Relaxed surfaces of Nb3Cu2Tl2 (P4/mmm)

Miller indices refer to the conventional cell with roughly a = 3.3 Å, c = 12.1 Å. A slab's termination, or an adsorbate's site, needn't be the most stable one. Unless it was free, the lattice is the bulk crystal's, which may come from another functional.

A (100) slab (12 Cu, 18 Nb and 12 Tl atoms), relaxed in r2SCAN:
42
Lattice="3.3401 0 0 0 24.1409 0 0 0 24.8004" pbc="T T F"
Cu 0 9.23 7.578
Nb 0 12.07 7.579
Cu 0 14.911 7.578
Tl 1.67 4.356 8.891
Tl 1.67 7.407 8.923
Tl 1.67 16.734 8.923
Tl 1.67 19.785 8.891
Nb 1.67 1.325 9.115
Nb 1.67 10.553 9.066
Nb 1.67 13.588 9.066
Nb 1.67 22.816 9.115
Cu 0 2.882 10.726
Nb 0 12.07 10.739
Cu 0 21.259 10.726
Nb 0 0 10.768
Cu 0 9.14 10.766
Cu 0 15 10.766
Nb 1.67 1.551 12.381
Tl 1.67 4.578 12.358
Tl 1.67 7.493 12.442
Nb 1.67 10.52 12.42
Nb 1.67 13.621 12.42
Tl 1.67 16.648 12.442
Tl 1.67 19.563 12.358
Nb 1.67 22.59 12.381
Cu 0 2.93 14.035
Nb 0 12.07 14.032
Cu 0 21.211 14.035
Nb 0 0 14.062
Cu 0 9.188 14.074
Cu 0 14.953 14.074
Nb 1.67 1.517 15.735
Nb 1.67 10.746 15.685
Nb 1.67 13.395 15.685
Nb 1.67 22.624 15.735
Tl 1.67 4.663 15.877
Tl 1.67 7.715 15.909
Tl 1.67 16.426 15.909
Tl 1.67 19.478 15.877
Nb 0 0 17.221
Cu 0 2.84 17.222
Cu 0 21.3 17.222

A (100) slab with H added as an adsorbate (24 Cu, 1 H, 36 Nb and 24 Tl atoms), relaxed in r2SCAN with the first 50 atoms held:
85
Lattice="6.6803 0 0 0 24.1409 0 0 0 24.8004" pbc="T T F"
Cu 0 9.23 6.328
Cu 3.34 9.23 6.328
Nb 0 12.07 6.329
Nb 3.34 12.07 6.329
Cu 0 14.911 6.328
Cu 3.34 14.911 6.328
Tl 1.67 4.356 7.641
Tl 5.01 4.356 7.641
Tl 1.67 19.785 7.641
Tl 5.01 19.785 7.641
Tl 1.67 7.407 7.673
Tl 5.01 7.407 7.673
Tl 1.67 16.734 7.673
Tl 5.01 16.734 7.673
Nb 1.67 10.553 7.816
Nb 5.01 10.553 7.816
Nb 1.67 13.588 7.816
Nb 5.01 13.588 7.816
Nb 1.67 1.325 7.865
Nb 5.01 1.325 7.865
Nb 1.67 22.816 7.865
Nb 5.01 22.816 7.865
Nb 0 0 9.518
Nb 3.34 0 9.518
Cu 0 2.882 9.476
Cu 3.34 2.882 9.476
Cu 0 9.14 9.516
Cu 3.34 9.14 9.516
Nb 0 12.07 9.489
Nb 3.34 12.07 9.489
Cu 0 15 9.516
Cu 3.34 15 9.516
Cu 0 21.259 9.476
Cu 3.34 21.259 9.476
Nb 1.67 1.551 11.131
Nb 5.01 1.551 11.131
Tl 1.67 4.578 11.108
Tl 5.01 4.578 11.108
Tl 1.67 19.563 11.108
Tl 5.01 19.563 11.108
Nb 1.67 22.59 11.131
Nb 5.01 22.59 11.131
Tl 1.67 7.493 11.192
Tl 5.01 7.493 11.192
Nb 1.67 10.52 11.17
Nb 5.01 10.52 11.17
Nb 1.67 13.621 11.17
Nb 5.01 13.621 11.17
Tl 1.67 16.648 11.192
Tl 5.01 16.648 11.192
Nb 0 0 12.808
Nb 3.34 0 12.808
Cu 0 2.931 12.776
Cu 3.34 2.931 12.776
Cu 3.343 9.176 12.804
Cu 6.677 9.176 12.804
Nb 0.001 12.07 12.788
Nb 3.339 12.07 12.788
Cu 3.343 14.965 12.804
Cu 6.677 14.965 12.804
Cu 0 21.21 12.776
Cu 3.34 21.21 12.776
Nb 1.67 10.715 14.445
Nb 5.01 10.715 14.396
Nb 1.67 13.426 14.445
Nb 5.01 13.426 14.396
Nb 1.67 1.521 14.476
Nb 5.01 1.517 14.475
Nb 1.67 22.62 14.476
Nb 5.01 22.624 14.475
Tl 1.67 4.664 14.615
Tl 5.01 4.659 14.602
Tl 1.67 19.477 14.615
Tl 5.01 19.482 14.602
Tl 1.67 7.705 14.657
Tl 5.01 7.712 14.709
Tl 1.67 16.436 14.657
Tl 5.01 16.428 14.709
H 1.67 12.07 15.807
Nb 3.341 0 15.973
Nb 6.679 0 15.973
Cu 0.005 2.843 15.963
Cu 3.335 2.843 15.963
Cu 0.005 21.298 15.963
Cu 3.335 21.298 15.963

A (100) slab with H added as an adsorbate (24 Cu, 1 H, 36 Nb and 24 Tl atoms), relaxed in r2SCAN with the first 50 atoms held:
85
Lattice="6.6803 0 0 0 24.1409 0 0 0 24.8004" pbc="T T F"
Cu 0 9.23 6.328
Cu 3.34 9.23 6.328
Nb 0 12.07 6.329
Nb 3.34 12.07 6.329
Cu 0 14.911 6.328
Cu 3.34 14.911 6.328
Tl 1.67 4.356 7.641
Tl 5.01 4.356 7.641
Tl 1.67 19.785 7.641
Tl 5.01 19.785 7.641
Tl 1.67 7.407 7.673
Tl 5.01 7.407 7.673
Tl 1.67 16.734 7.673
Tl 5.01 16.734 7.673
Nb 1.67 10.553 7.816
Nb 5.01 10.553 7.816
Nb 1.67 13.588 7.816
Nb 5.01 13.588 7.816
Nb 1.67 1.325 7.865
Nb 5.01 1.325 7.865
Nb 1.67 22.816 7.865
Nb 5.01 22.816 7.865
Nb 0 0 9.518
Nb 3.34 0 9.518
Cu 0 2.882 9.476
Cu 3.34 2.882 9.476
Cu 0 9.14 9.516
Cu 3.34 9.14 9.516
Nb 0 12.07 9.489
Nb 3.34 12.07 9.489
Cu 0 15 9.516
Cu 3.34 15 9.516
Cu 0 21.259 9.476
Cu 3.34 21.259 9.476
Nb 1.67 1.551 11.131
Nb 5.01 1.551 11.131
Tl 1.67 4.578 11.108
Tl 5.01 4.578 11.108
Tl 1.67 19.563 11.108
Tl 5.01 19.563 11.108
Nb 1.67 22.59 11.131
Nb 5.01 22.59 11.131
Tl 1.67 7.493 11.192
Tl 5.01 7.493 11.192
Nb 1.67 10.52 11.17
Nb 5.01 10.52 11.17
Nb 1.67 13.621 11.17
Nb 5.01 13.621 11.17
Tl 1.67 16.648 11.192
Tl 5.01 16.648 11.192
Nb 0 0 12.809
Nb 3.34 0 12.808
Cu 0 2.931 12.773
Cu 3.34 2.928 12.774
Cu 0 9.189 12.808
Cu 3.34 9.179 12.825
Nb 0 12.07 12.782
Nb 3.34 12.07 12.783
Cu 0 14.952 12.808
Cu 3.34 14.961 12.825
Cu 0 21.21 12.773
Cu 3.34 21.213 12.774
Nb 1.697 10.736 14.435
Nb 4.984 10.736 14.435
Nb 1.697 13.405 14.435
Nb 4.984 13.405 14.435
Nb 1.671 1.519 14.477
Nb 5.009 1.519 14.477
Nb 1.671 22.622 14.477
Nb 5.009 22.622 14.477
Tl 1.672 4.663 14.617
Tl 5.008 4.663 14.617
Tl 1.672 19.478 14.617
Tl 5.008 19.478 14.617
Tl 1.657 7.716 14.663
Tl 5.023 7.716 14.663
Tl 1.657 16.425 14.663
Tl 5.023 16.425 14.663
H 0 12.07 14.925
Nb 0 0 15.974
Nb 3.34 0 15.973
Cu 0 2.84 15.965
Cu 3.34 2.841 15.968
Cu 0 21.301 15.965
Cu 3.34 21.3 15.968
